Relaxed structures from a DFT study of S on N's site in ScAl7N8 (Cm)

They can include metastable forms and reference structures, such as a clean host or a free molecule. Learned potentials proposed many of the starting structures, and made any amorphous part.

A periodic cell (Al28N31SSc4, charge +1), relaxed in r2SCAN:
64
Lattice="-5.0116 6.3218 5.4805 5.0116 6.3218 -5.4805 -5.0257 6.3218 -5.484" pbc="T T T"
Al 0.042 11.04 -8.174
N -0.633 9.468 -7.409
Al -2.515 9.45 -7.293
Al -2.442 12.642 -7.314
N -0.535 12.642 -7.31
Al -0.47 6.321 -5.46
S 1.907 6.32 -5.465
Al -4.981 9.505 -5.473
N -3.057 9.478 -5.476
Sc 0.009 9.46 -5.478
N 2.087 9.522 -5.479
Sc -5.01 12.642 -5.489
N -2.942 12.642 -5.494
Al -4.98 15.779 -5.474
N -3.057 15.806 -5.476
Al -2.464 11.055 -4.59
Al -2.464 14.229 -4.59
Al -2.54 7.93 -4.497
N -0.672 7.85 -4.459
N -5.528 8.012 -4.476
N -5.608 10.976 -4.504
N -0.588 11.142 -4.517
N -5.608 14.308 -4.505
N -5.528 17.272 -4.477
Al 2.672 8.153 -4.387
N -3.081 11.027 -2.782
Al 0.042 11.055 -2.763
N -3.08 14.258 -2.782
N -3.085 4.724 -2.688
N 1.941 4.721 -2.684
Al 0.022 4.754 -2.732
Al -4.97 7.922 -2.693
N -3.085 7.916 -2.688
Al 0.022 7.887 -2.732
N 1.94 7.919 -2.684
Al -4.998 11.049 -2.747
Al -4.998 14.236 -2.748
Al -2.409 12.642 -2.132
N -0.567 12.642 -1.976
N -0.612 6.32 -1.938
N -5.645 9.494 -1.929
Al -7.518 12.642 -1.892
N -5.614 12.642 -1.871
Al -2.428 3.154 -1.826
N -0.521 3.152 -1.826
Al -2.498 6.32 -1.834
Al -7.527 9.512 -1.813
Al -2.428 9.486 -1.826
N -0.522 9.489 -1.827
Al -4.991 6.32 0.017
N -3.042 6.32 0.007
N -2.924 9.44 0.003
Sc -5.002 9.502 0.003
N -7.91 12.642 -0.008
Al -2.458 4.766 0.929
Al -2.458 7.874 0.929
N -5.599 7.82 0.964
Al -7.552 11.032 0.984
N -5.684 11.112 1.022
Al -2.339 10.808 1.093
N -3.079 4.74 2.733
Al -4.97 7.907 2.717
N -3.079 7.9 2.733
Sc -5.01 6.32 5.471

A periodic cell (Al28N31SSc4, charge -1, atomic moments summing to 0.9 μB), relaxed in r2SCAN:
64
Lattice="-5.0116 6.3218 5.4805 5.0116 6.3218 -5.4805 -5.0257 6.3218 -5.484" pbc="T T T"
Al 0.065 11.021 -8.151
N -0.632 9.453 -7.388
Al -2.406 12.642 -7.385
Al -2.509 9.455 -7.303
N -0.5 12.642 -7.298
N -3.036 6.32 -5.48
Al -0.432 6.321 -5.475
Sc 0.031 9.391 -5.466
Al -4.953 9.54 -5.473
N -3.039 9.495 -5.49
N 2.12 9.501 -5.456
Sc -4.963 12.642 -5.498
N -2.891 12.642 -5.531
Al -4.953 15.744 -5.472
N -3.039 15.789 -5.49
Sc 4.627 6.32 -5.429
Al -2.431 11.052 -4.608
Al -2.431 14.232 -4.608
Al -2.623 7.893 -4.514
N -5.596 11.015 -4.504
N -0.558 11.121 -4.536
N -5.595 14.269 -4.504
N -0.744 7.823 -4.445
N -5.455 8.148 -4.412
Al 2.737 8.083 -4.404
N -5.455 17.136 -4.411
N -3.076 11.028 -2.806
Al 0.053 11.055 -2.77
N -3.076 14.256 -2.806
N -3.069 4.715 -2.656
N 1.929 4.713 -2.705
Al 0.01 4.759 -2.748
Al -4.946 7.94 -2.671
N -3.069 7.927 -2.656
Al 0.01 7.881 -2.747
N 1.93 7.927 -2.704
Al -5.002 11.064 -2.732
Al -5.002 14.22 -2.731
Al -2.403 12.642 -2.137
N -0.57 12.642 -2.071
N -0.61 6.32 -1.931
N -5.642 9.509 -1.908
N -5.681 12.642 -1.878
Al -2.417 3.133 -1.807
N -0.512 3.156 -1.83
Al -2.493 6.321 -1.821
Al -7.52 9.507 -1.823
Al -2.416 9.507 -1.806
N -0.511 9.485 -1.829
Al -7.592 12.642 -1.836
S -3.154 12.643 -0.055
Al -4.974 6.32 0.027
N -3.031 6.32 0.021
N -2.891 9.462 0.025
Sc -4.98 9.571 0.015
Al -2.446 4.757 0.935
N -5.57 7.841 0.945
Al -2.446 7.884 0.934
Al -7.635 11.069 0.967
N -5.755 11.139 1.035
Al -2.274 10.88 1.076
N -3.075 4.733 2.731
Al -4.958 7.907 2.71
N -3.075 7.907 2.73

A periodic cell (Al28N31SSc4, charge -3), relaxed in r2SCAN:
64
Lattice="-5.0116 6.3218 5.4805 5.0116 6.3218 -5.4805 -5.0257 6.3218 -5.484" pbc="T T T"
Al 0.073 11.02 -8.122
N -0.648 9.452 -7.402
Al -2.406 12.645 -7.447
Al -2.525 9.468 -7.32
N -0.497 12.648 -7.295
N -2.869 12.649 -5.563
N -3.081 15.718 -5.564
Sc 4.792 6.394 -5.471
Sc 0.019 9.379 -5.466
Al -4.941 9.547 -5.452
N -3.027 9.544 -5.497
Sc -4.934 12.626 -5.494
Al -4.981 15.718 -5.517
N 2.079 9.462 -5.405
Al 2.795 7.768 -4.674
Al -2.411 11.1 -4.586
N -0.54 11.126 -4.568
Al -2.407 14.229 -4.628
Al -2.7 7.96 -4.476
N -5.586 11.007 -4.483
N -5.582 14.256 -4.529
N -0.804 7.835 -4.443
N -5.281 8.127 -4.39
N -5.265 17.169 -4.446
Al 0.041 7.861 -2.789
N 1.955 7.896 -2.806
Al 0.061 11.022 -2.806
N -3.014 11.076 -2.8
Al -5.016 14.225 -2.767
N -3.1 14.264 -2.847
Al -0.023 4.747 -2.743
N 1.918 4.701 -2.709
Al -4.958 11.113 -2.686
N -3.089 4.678 -2.553
N -3.056 7.918 -2.606
Al -4.937 7.962 -2.626
N -0.489 12.593 -2.074
N -5.781 12.699 -1.964
N -0.594 6.325 -1.922
Al -7.496 9.459 -1.88
N -5.609 9.533 -1.863
N -0.49 9.467 -1.877
Al -7.641 12.645 -1.933
N -0.496 3.155 -1.797
Al -2.479 6.301 -1.795
Al -2.384 9.523 -1.817
Al -2.362 12.819 -1.826
Al -2.401 3.034 -1.728
S -3.754 12.094 -0.199
Al -4.962 6.345 0.027
N -3.017 6.313 0.045
N -2.728 9.472 0.032
N -7.909 12.637 -0.019
Al -5.886 12.586 0.033
Sc -4.857 9.723 0.053
Al -2.439 4.709 0.943
N -5.539 7.889 0.922
Al -2.421 7.895 0.93
Al -7.817 10.948 1.017
N -5.963 11.049 1.141
Al -2.194 11.103 1.062
N -3.076 4.703 2.718
Al -4.982 7.911 2.701
N -3.107 7.93 2.71

A periodic cell (Al28N31SSc4, charge -3, atomic moments summing to 0.9 μB), relaxed in r2SCAN:
64
Lattice="-5.0116 6.3218 5.4805 5.0116 6.3218 -5.4805 -5.0257 6.3218 -5.484" pbc="T T T"
Al 0.063 11.021 -8.103
N -0.625 9.437 -7.383
Al -2.408 12.638 -7.431
Al -2.505 9.482 -7.343
N -0.5 12.652 -7.287
Sc 0.041 9.339 -5.454
Al -4.943 9.536 -5.468
N -3.035 9.548 -5.523
Sc -4.939 12.63 -5.488
N -2.871 12.644 -5.549
Al -4.982 15.734 -5.502
N -3.08 15.717 -5.534
Al -0.916 6.276 -5.439
N 2.131 9.393 -5.418
Al 2.814 7.749 -4.556
Al -2.408 11.08 -4.602
N -0.529 11.107 -4.581
Al -2.405 14.219 -4.602
Al -2.746 7.972 -4.471
N -5.588 10.994 -4.504
N -5.577 14.267 -4.523
N -0.853 7.855 -4.419
N -5.255 8.108 -4.403
N -5.25 17.173 -4.412
Al 0.024 7.864 -2.779
N 1.948 7.902 -2.765
Al 0.06 11.029 -2.81
N -3.033 11.057 -2.816
Al -4.999 14.205 -2.753
N -3.058 14.211 -2.789
N 1.939 4.717 -2.749
Al -0.005 4.753 -2.749
Al -4.981 11.109 -2.711
N -3.059 7.932 -2.582
Al -4.933 7.963 -2.623
N -3.091 4.686 -2.541
N -0.445 12.644 -2.136
Al -7.659 12.647 -1.953
N -5.803 12.682 -1.992
N -0.591 6.321 -1.916
Al -7.506 9.466 -1.855
N -5.619 9.538 -1.873
N -0.485 9.473 -1.865
Al -2.402 3.063 -1.76
N -0.501 3.153 -1.81
Al -2.476 6.311 -1.789
Al -2.377 9.551 -1.79
Al -2.334 12.643 -1.844
S -3.798 12.298 -0.159
Al -4.955 6.342 0.027
N -2.777 9.489 0.042
Sc -4.882 9.731 0.041
N -7.912 12.633 -0.027
Sc -0.219 12.646 -0.03
N -3.009 6.302 0.054
Al -2.434 4.68 0.934
N -5.535 7.902 0.894
Al -2.421 7.91 0.93
Al -2.196 11.161 0.945
Al -7.825 10.955 1.029
N -5.968 11.047 1.148
N -3.08 4.688 2.708
Al -4.962 7.943 2.667
N -3.093 7.949 2.7

A periodic cell (Al28N31SSc4, charge -2, atomic moments summing to 0.4 μB), relaxed in r2SCAN:
64
Lattice="-5.0116 6.3218 5.4805 5.0116 6.3218 -5.4805 -5.0257 6.3218 -5.484" pbc="T T T"
Al 0.051 11.031 -8.142
N -0.636 9.454 -7.404
Al -2.409 12.648 -7.418
Al -2.516 9.461 -7.327
N -0.5 12.651 -7.294
Sc 4.814 6.389 -5.455
Sc 0.038 9.375 -5.469
N -3.024 9.534 -5.512
Al -4.937 9.552 -5.458
Sc -4.946 12.633 -5.488
N -2.875 12.65 -5.547
Al -4.99 15.737 -5.505
N -3.085 15.746 -5.526
N 2.118 9.406 -5.423
Al -2.408 11.08 -4.613
N -0.534 11.121 -4.564
Al -2.413 14.233 -4.621
Al 2.817 7.789 -4.541
Al -2.683 7.963 -4.477
N -5.592 11.005 -4.491
N -5.585 14.27 -4.522
N -5.369 17.196 -4.461
N -0.789 7.841 -4.443
N -5.274 8.14 -4.386
Al 0.033 7.864 -2.775
N 1.949 7.909 -2.759
N -3.027 11.047 -2.829
Al 0.054 11.026 -2.797
Al -5.013 14.224 -2.762
N -3.081 14.245 -2.815
Al -0.011 4.749 -2.731
N 1.92 4.709 -2.706
Al -4.977 11.098 -2.703
N -3.1 4.685 -2.591
N -3.052 7.917 -2.608
Al -4.93 7.964 -2.619
N -0.533 12.605 -2.055
N -5.764 12.692 -1.959
Al -2.398 12.694 -1.977
N -0.598 6.321 -1.917
Al -7.508 9.476 -1.852
N -5.62 9.534 -1.863
N -0.498 9.472 -1.863
Al -7.622 12.643 -1.933
Al -2.411 3.076 -1.764
N -0.509 3.148 -1.802
Al -2.482 6.301 -1.801
Al -2.391 9.508 -1.813
S -3.677 12.182 -0.224
Al -4.958 6.338 0.023
N -3.014 6.296 0.04
N -2.766 9.471 0.035
Sc -4.873 9.701 0.044
N -7.902 12.638 -0.018
Al -5.85 12.6 0.022
Al -2.441 4.688 0.936
N -5.544 7.883 0.921
Al -2.429 7.888 0.929
Al -7.743 10.973 1.011
N -5.902 11.072 1.13
Al -2.242 11.084 1.065
N -3.083 4.707 2.719
Al -4.986 7.912 2.699
N -3.11 7.92 2.712

A periodic cell (Al28N31SSc4, charge -2, atomic moments summing to 1.4 μB), relaxed in r2SCAN:
64
Lattice="-5.0116 6.3218 5.4805 5.0116 6.3218 -5.4805 -5.0257 6.3218 -5.484" pbc="T T T"
Al 0.049 11.034 -8.162
N -0.69 9.516 -7.417
Al -2.41 12.642 -7.408
Al -2.54 9.462 -7.311
N -0.498 12.642 -7.303
Al -2.54 15.822 -7.311
N -3.053 6.32 -5.476
Sc 0.057 9.31 -5.517
Al -4.969 9.547 -5.457
N -3.057 9.484 -5.496
N -2.885 12.642 -5.547
Al -4.969 15.737 -5.457
N -3.057 15.8 -5.496
Sc 4.716 6.32 -5.427
N 2.159 9.523 -5.442
Sc -4.957 12.642 -5.448
Al -2.404 11.04 -4.642
N -0.54 11.109 -4.555
Al -2.404 14.244 -4.642
Al -2.608 7.89 -4.514
N -5.574 11.012 -4.453
N -5.574 14.272 -4.453
N -0.749 7.79 -4.425
N -5.454 8.119 -4.438
Al 2.729 8.089 -4.382
N -5.454 17.165 -4.438
N -3.044 11.019 -2.847
Al 0.035 11.049 -2.785
N -3.044 14.265 -2.848
N -3.084 4.72 -2.657
N 1.888 4.716 -2.704
Al -0.023 4.766 -2.733
Al -4.963 7.928 -2.681
N -3.084 7.92 -2.657
Al -0.023 7.875 -2.733
N 1.888 7.924 -2.704
Al -4.98 11.037 -2.642
Al -4.98 14.247 -2.641
Al -2.398 12.642 -2.217
N -0.573 12.642 -2.048
N -0.623 6.32 -1.884
N -5.702 9.447 -1.937
N -5.722 12.642 -1.906
Al -2.433 3.132 -1.802
N -0.524 3.155 -1.818
Al -2.502 6.32 -1.803
Al -2.433 9.508 -1.802
N -0.524 9.485 -1.818
Al -7.602 12.642 -1.833
S -3.056 12.642 -0.102
Al -4.968 6.32 0.026
N -3.019 6.32 0.041
N -2.852 9.439 0.038
Sc -4.954 9.652 -0.036
Al -5.376 12.642 -0.044
N -5.552 7.853 0.926
Al -2.428 4.76 0.963
Al -2.428 7.881 0.963
Al -7.62 11.073 0.966
Al -2.283 10.873 1.099
N -5.76 11.172 1.055
N -3.1 4.737 2.742
Al -4.976 7.913 2.696
N -3.1 7.903 2.742

A periodic cell (Al28N31SSc4, atomic moments summing to 0.5 μB), relaxed in r2SCAN:
64
Lattice="-5.0116 6.3218 5.4805 5.0116 6.3218 -5.4805 -5.0257 6.3218 -5.484" pbc="T T T"
Al 0.055 11.03 -8.156
N -0.637 9.46 -7.4
Al -2.513 9.451 -7.296
Al -2.436 12.642 -7.321
N -0.53 12.642 -7.306
Al -0.451 6.32 -5.456
Sc 0.012 9.421 -5.472
Al -4.973 9.504 -5.459
N -3.054 9.483 -5.479
N 2.098 9.522 -5.477
Sc -4.996 12.642 -5.483
N -2.926 12.642 -5.498
Al -4.972 15.78 -5.458
N -3.054 15.801 -5.479
Al -2.453 11.049 -4.596
Al -2.453 14.234 -4.596
Al -2.581 7.906 -4.512
N -5.603 10.987 -4.501
N -0.578 11.132 -4.534
N -5.603 14.296 -4.501
N -0.707 7.834 -4.442
N -5.513 8.064 -4.422
Al 2.691 8.15 -4.404
N -5.513 17.22 -4.422
N -3.077 11.028 -2.791
Al 0.054 11.05 -2.781
N -3.077 14.256 -2.791
N -3.075 4.721 -2.676
N 1.939 4.723 -2.697
Al 0.016 4.755 -2.73
Al -4.956 7.932 -2.676
N -3.075 7.92 -2.676
Al 0.016 7.886 -2.73
N 1.939 7.917 -2.697
Al -4.996 11.05 -2.739
Al -4.996 14.234 -2.738
Al -2.403 12.642 -2.139
N -0.569 12.642 -2.063
N -0.609 6.32 -1.929
N -5.648 9.502 -1.92
Al -7.536 12.642 -1.866
N -5.623 12.642 -1.862
Al -2.419 3.146 -1.82
N -0.511 3.148 -1.824
Al -2.492 6.32 -1.83
Al -7.524 9.511 -1.816
Al -2.418 9.495 -1.82
N -0.51 9.492 -1.823
Al -4.986 6.32 0.018
N -3.037 6.32 0.01
N -2.913 9.44 0.003
Sc -5 9.542 0.008
N -7.962 12.642 -0.017
S -3.084 12.642 -0.003
Sc -0.172 12.642 -0.043
Al -2.453 4.764 0.928
N -5.589 7.83 0.946
Al -2.453 7.877 0.928
Al -7.593 11.056 0.968
N -5.718 11.128 1.038
Al -2.321 10.812 1.077
N -3.071 4.738 2.728
Al -4.958 7.912 2.7
N -3.071 7.902 2.728

A periodic cell (Al28N31SSc4, charge +1), relaxed in r2SCAN:
64
Lattice="-5.0116 6.3218 5.4805 5.0116 6.3218 -5.4805 -5.0257 6.3218 -5.484" pbc="T T T"
Al -0.03 11.006 -8.26
N -0.648 9.481 -7.418
Al -2.508 9.457 -7.315
Al -2.426 12.645 -7.327
N -0.47 12.645 -7.321
N -2.924 6.323 -5.479
Al 0.029 6.323 -5.456
N 1.972 6.323 -5.472
Al -4.994 9.487 -5.466
N -3.044 9.485 -5.472
Sc 0.01 9.506 -5.514
N 2.075 9.493 -5.498
N -2.85 12.645 -5.484
Al -4.994 15.802 -5.466
N -3.044 15.804 -5.472
Al -0.059 12.645 -5.405
Sc -4.873 12.645 -5.202
Al 2.568 7.919 -4.58
N -0.578 7.836 -4.518
Al -2.471 7.894 -4.537
N -5.606 7.991 -4.533
N -5.626 10.949 -4.471
Al -2.444 11.045 -4.528
N -0.587 11.131 -4.473
Al -2.444 14.244 -4.528
N -5.627 14.341 -4.471
N -5.606 17.298 -4.533
Al 0.148 4.53 -2.846
Al -5.042 7.961 -2.78
Al 0.148 8.116 -2.845
N -3.143 4.698 -2.747
N 1.998 4.735 -2.746
N -3.142 7.948 -2.747
N 1.998 7.911 -2.746
Al -4.997 11.031 -2.709
N -3.093 11.053 -2.735
Al 0.034 11.117 -2.725
N -3.093 14.237 -2.735
Al -4.997 14.258 -2.709
S -0.699 6.323 -1.888
N -5.66 9.487 -1.938
N -0.643 12.645 -1.931
N -0.522 3.115 -1.831
Al -2.443 3.163 -1.841
Al -2.964 6.323 -1.811
Al -7.52 9.511 -1.835
Al -2.443 9.483 -1.841
N -0.522 9.531 -1.831
Al -7.447 12.645 -1.827
N -5.535 12.645 -1.831
Al -2.523 12.645 -1.848
Sc -5.002 9.461 -0.035
N -2.937 9.474 -0.017
Sc -10.011 12.644 -0.018
N -3.138 6.323 0.065
Al -2.481 4.739 0.944
Al -2.481 7.907 0.944
Al -2.443 11.048 0.9
Al -7.482 11.074 0.944
N -5.598 7.837 1.008
N -5.589 11.13 0.962
N -3.077 4.765 2.762
Al -4.977 7.851 2.756
N -3.077 7.882 2.762

A periodic cell (Al28N31SSc4, charge -1), relaxed in r2SCAN:
64
Lattice="-5.0116 6.3218 5.4805 5.0116 6.3218 -5.4805 -5.0257 6.3218 -5.484" pbc="T T T"
Al -0.014 10.997 -8.209
N -0.624 9.475 -7.376
Al -2.476 9.457 -7.286
Al -2.433 12.628 -7.301
N -0.477 12.638 -7.31
N 2.174 9.5 -5.56
Al 0.03 6.318 -5.458
N 1.989 6.314 -5.471
Al -5.018 9.472 -5.479
N -3.079 9.485 -5.464
N -2.951 12.656 -5.484
N -3.05 15.803 -5.469
Al -0.032 12.667 -5.432
Al -5.01 15.799 -5.422
Sc 0.073 9.531 -5.344
Sc -4.973 12.658 -5.288
N -0.665 7.758 -4.57
Al 2.557 7.942 -4.563
Al -2.503 7.88 -4.539
N -5.601 7.972 -4.545
N -5.614 10.945 -4.482
Al -2.497 11.067 -4.537
N -0.681 11.243 -4.531
Al -2.466 14.224 -4.543
N -5.613 17.292 -4.475
N -5.626 14.331 -4.422
Al 0.237 8.402 -3.014
Al 0.138 4.553 -2.834
Al -5.06 7.939 -2.781
Al 0.092 10.942 -2.838
N -3.121 4.705 -2.75
N 1.991 4.718 -2.723
N -3.165 7.948 -2.731
N 2.067 7.861 -2.716
Al -5.007 11.04 -2.72
N -3.112 11.039 -2.724
N -3.074 14.224 -2.742
Al -4.98 14.262 -2.669
S -0.632 6.43 -2.009
N -5.661 9.486 -1.955
N -0.613 12.577 -1.99
N -0.505 3.105 -1.861
Al -2.422 3.154 -1.87
Al -7.53 9.508 -1.861
Al -2.489 12.62 -1.862
Al -2.871 6.327 -1.82
Al -2.464 9.48 -1.8
N -5.519 12.644 -1.82
Al -7.432 12.667 -1.798
N -0.602 9.528 -1.692
Sc -5.03 9.462 -0.047
N -2.978 9.471 0.033
N -7.993 12.63 0.003
Sc -0.02 12.605 -0.05
N -3.099 6.324 0.06
Al -2.448 11.043 0.934
Al -7.492 11.079 0.933
Al -2.478 4.705 0.967
N -5.61 7.84 0.993
Al -2.478 7.914 0.976
N -5.596 11.117 0.959
Al -4.973 7.818 2.742
N -2.992 4.822 2.793
N -3.072 7.891 2.783

A periodic cell (Al28N31SSc4, charge -3), relaxed in r2SCAN:
64
Lattice="-5.0116 6.3218 5.4805 5.0116 6.3218 -5.4805 -5.0257 6.3218 -5.484" pbc="T T T"
Al -0.026 11.015 -8.211
N -0.603 9.474 -7.388
Al -2.455 9.459 -7.279
Al -2.418 12.644 -7.259
N -0.467 12.644 -7.297
N -3.036 6.322 -5.474
Al 0.023 6.322 -5.458
N 2.006 6.322 -5.455
N 2.164 9.511 -5.529
N -3.005 12.644 -5.463
Al -5.028 9.481 -5.432
N -3.083 9.486 -5.45
Sc 0.074 9.523 -5.356
Al -0.017 12.644 -5.446
Al -5.028 15.807 -5.432
N -3.083 15.802 -5.45
Sc -5.028 12.644 -5.334
N -0.681 7.776 -4.587
Al -2.513 7.876 -4.55
N -5.603 7.98 -4.489
Al 2.553 7.963 -4.517
Al -2.503 11.075 -4.541
N -0.679 11.219 -4.544
Al -2.502 14.213 -4.541
N -5.603 17.308 -4.489
N -5.603 10.957 -4.428
N -5.603 14.331 -4.428
Al 0.255 4.269 -3.008
Al 0.255 8.374 -3.009
Al 0.104 10.977 -2.838
N -3.135 4.71 -2.737
N 2.088 4.76 -2.662
N -3.135 7.933 -2.737
N 2.088 7.884 -2.662
Al -5.037 7.951 -2.731
Al -4.979 11.032 -2.675
N -3.078 11.049 -2.723
N -3.078 14.238 -2.723
Al -4.979 14.256 -2.675
S -0.564 6.322 -2.11
N -0.575 12.644 -2.034
N -5.614 9.491 -1.908
Al -2.452 12.644 -1.871
Al -2.421 3.169 -1.838
Al -2.785 6.322 -1.82
Al -7.467 9.506 -1.799
Al -2.421 9.474 -1.838
Al -7.414 12.644 -1.766
N -5.499 12.644 -1.814
N -0.556 3.108 -1.728
N -0.556 9.535 -1.728
Sc -0.062 12.644 -0.071
N -2.847 9.455 -0.048
N -3.065 6.322 0.072
Sc -4.938 9.442 0.124
N -5.691 7.747 0.936
Al -7.525 11.09 0.93
N -5.693 11.189 0.894
Al -2.463 4.694 1.002
Al -2.463 7.95 1.002
Al -2.458 11.003 0.964
Al -4.908 7.988 2.642
N -2.98 4.794 2.825
N -2.98 7.849 2.825

A periodic cell (Al28N31SSc4, charge -3, atomic moments summing to 0.9 μB), relaxed in r2SCAN:
64
Lattice="-5.0116 6.3218 5.4805 5.0116 6.3218 -5.4805 -5.0257 6.3218 -5.484" pbc="T T T"
Al -0.154 10.913 -8.308
N -0.62 9.39 -7.37
Al -2.659 12.634 -7.385
N -0.425 12.633 -7.377
Al -2.472 9.404 -7.304
Sc -4.714 12.635 -5.629
Sc -4.972 6.313 -5.475
N 2.023 6.312 -5.474
N -2.968 9.434 -5.451
N 2.066 9.528 -5.517
Al -4.95 9.645 -5.524
Al -4.951 15.624 -5.525
N -2.969 15.836 -5.451
N -2.891 6.314 -5.432
Al 0.073 6.31 -5.359
Sc 0.004 9.444 -5.44
N -2.577 12.635 -5.44
Al -0.312 12.635 -5.366
Al 2.616 7.97 -4.637
N -5.568 8.06 -4.632
N -5.569 17.209 -4.633
Al -2.423 7.861 -4.45
Al -2.442 11.006 -4.51
Al -2.444 14.264 -4.511
N -0.506 7.789 -4.382
N -5.649 11.037 -4.44
N -0.596 11.062 -4.42
N -5.65 14.231 -4.442
N -3.288 4.626 -2.777
N 2.198 4.604 -2.834
Al -5.165 8.032 -2.827
N -3.287 8.002 -2.777
N 2.2 8.02 -2.835
Al -4.993 11.082 -2.725
N -3.086 11.052 -2.718
Al 0.045 11.065 -2.701
Al -4.994 14.188 -2.727
N -3.087 14.217 -2.719
Al 0.254 4.801 -2.576
Al 0.255 7.825 -2.576
N -0.534 3.133 -1.859
Al -2.452 3.198 -1.854
S -1.261 6.313 -1.859
Al -2.45 9.428 -1.853
N -0.532 9.493 -1.86
N -5.631 9.557 -1.892
Al -2.491 12.635 -1.851
N -0.613 12.635 -1.922
Al -3.392 6.314 -1.782
Al -7.483 9.542 -1.824
Al -7.426 12.635 -1.781
N -5.518 12.636 -1.741
N -2.946 9.418 -0.036
Sc -5.008 9.505 0.04
N -3.371 6.313 0.146
Al -2.397 10.976 0.845
Al -2.494 4.798 0.931
Al -2.494 7.827 0.932
Al -7.435 11.087 1.03
N -5.61 7.886 1.06
N -5.519 11.156 1.099
N -3.07 4.782 2.797
N -3.072 7.842 2.797
Al -4.968 7.884 2.779

A periodic cell (Al28N31SSc4, charge -2, atomic moments summing to 0.5 μB), relaxed in r2SCAN:
64
Lattice="-5.0116 6.3218 5.4805 5.0116 6.3218 -5.4805 -5.0257 6.3218 -5.484" pbc="T T T"
Al -0.024 11.003 -8.218
N -0.619 9.47 -7.392
Al -2.472 9.454 -7.298
Al -2.436 12.631 -7.294
N -0.483 12.637 -7.314
N 2.168 9.503 -5.558
Al 0.017 6.331 -5.475
N 1.992 6.317 -5.473
Al -5.032 9.474 -5.466
N -3.089 9.486 -5.473
N -2.988 12.644 -5.487
Al -0.027 12.648 -5.453
N -3.073 15.798 -5.467
Sc 0.072 9.528 -5.356
Al -5.021 15.8 -5.439
Sc -5.01 12.643 -5.334
N -0.684 7.775 -4.59
Al -2.518 7.881 -4.554
Al -2.492 14.211 -4.554
N -5.609 7.977 -4.517
Al 2.548 7.954 -4.547
N -5.614 10.948 -4.461
Al -2.508 11.068 -4.548
N -0.688 11.228 -4.547
N -5.606 17.298 -4.492
N -5.615 14.324 -4.44
Al 0.194 4.373 -2.972
Al 0.243 8.385 -3.026
Al 0.095 10.952 -2.851
N -3.135 4.703 -2.756
Al -5.053 7.947 -2.755
N 2.037 4.733 -2.713
N -3.153 7.937 -2.741
N 2.074 7.875 -2.696
Al -5 11.031 -2.701
N -3.101 11.043 -2.732
N -3.083 14.225 -2.743
Al -4.983 14.256 -2.686
S -0.587 6.347 -2.077
N -0.598 12.603 -2.022
Al -2.428 3.157 -1.869
N -5.631 9.487 -1.913
Al -2.476 12.628 -1.875
N -0.539 3.09 -1.804
Al -2.821 6.319 -1.834
Al -7.494 9.506 -1.832
Al -2.444 9.474 -1.831
N -5.518 12.646 -1.832
Al -7.432 12.656 -1.795
N -0.579 9.523 -1.722
Sc -0.051 12.627 -0.066
N -2.9 9.463 -0.021
N -8.034 12.645 -0.01
N -3.08 6.32 0.053
Sc -4.976 9.459 0.079
Al -2.448 11.024 0.933
Al -7.525 11.089 0.916
N -5.674 11.182 0.904
Al -2.477 4.694 0.974
N -5.661 7.774 0.961
Al -2.469 7.928 0.972
Al -4.957 7.884 2.686
N -2.989 4.804 2.8
N -3.041 7.87 2.783

A periodic cell (Al28N31SSc4, atomic moments summing to 0.5 μB), relaxed in r2SCAN:
64
Lattice="-5.0116 6.3218 5.4805 5.0116 6.3218 -5.4805 -5.0257 6.3218 -5.484" pbc="T T T"
Al -0.034 11.017 -8.264
N -0.644 9.477 -7.436
Al -2.505 9.456 -7.334
Al -2.432 12.648 -7.324
N -0.479 12.645 -7.323
N -2.963 6.338 -5.49
Al 0.027 6.333 -5.469
N 1.981 6.324 -5.477
Al -5.001 9.484 -5.453
N -3.045 9.486 -5.48
Sc 0 9.508 -5.529
N 2.058 9.491 -5.483
N -2.908 12.634 -5.494
Al -5.007 15.808 -5.48
N -3.066 15.799 -5.474
Al -0.038 12.629 -5.431
Sc -4.929 12.628 -5.264
Al 2.565 7.92 -4.567
N -0.581 7.85 -4.526
Al -2.476 7.893 -4.549
N -5.611 7.996 -4.503
N -5.625 10.947 -4.452
Al -2.457 11.055 -4.542
N -0.594 11.13 -4.489
Al -2.473 14.227 -4.543
N -5.615 14.335 -4.486
N -5.599 17.306 -4.542
Al 0.198 4.349 -2.974
N -3.127 7.939 -2.753
Al -5.029 7.966 -2.752
Al 0.14 8.095 -2.842
N -3.151 4.695 -2.747
N 2.035 4.751 -2.739
N 1.994 7.92 -2.74
Al -4.989 11.025 -2.692
N -3.082 11.058 -2.743
Al 0.039 11.124 -2.741
N -3.1 14.237 -2.738
Al -4.997 14.251 -2.725
S -0.647 6.234 -1.972
N -0.625 12.671 -1.97
N -5.639 9.488 -1.907
Al -2.432 9.484 -1.862
N -0.512 9.53 -1.854
Al -2.503 12.653 -1.859
N -0.561 3.101 -1.769
Al -2.452 3.159 -1.831
Al -2.901 6.316 -1.824
Al -7.496 9.509 -1.821
Al -7.444 12.635 -1.822
N -5.531 12.648 -1.837
N -2.875 9.468 -0.057
N -3.11 6.319 0.052
Sc -4.964 9.454 0.078
Al -2.473 7.921 0.942
Al -2.444 11.033 0.902
Al -7.509 11.083 0.927
N -5.655 11.194 0.918
Al -2.478 4.73 0.952
N -5.65 7.763 0.974
Al -4.957 7.922 2.693
N -3.071 4.757 2.765
N -3.042 7.858 2.763
Sc -5.015 6.343 5.445
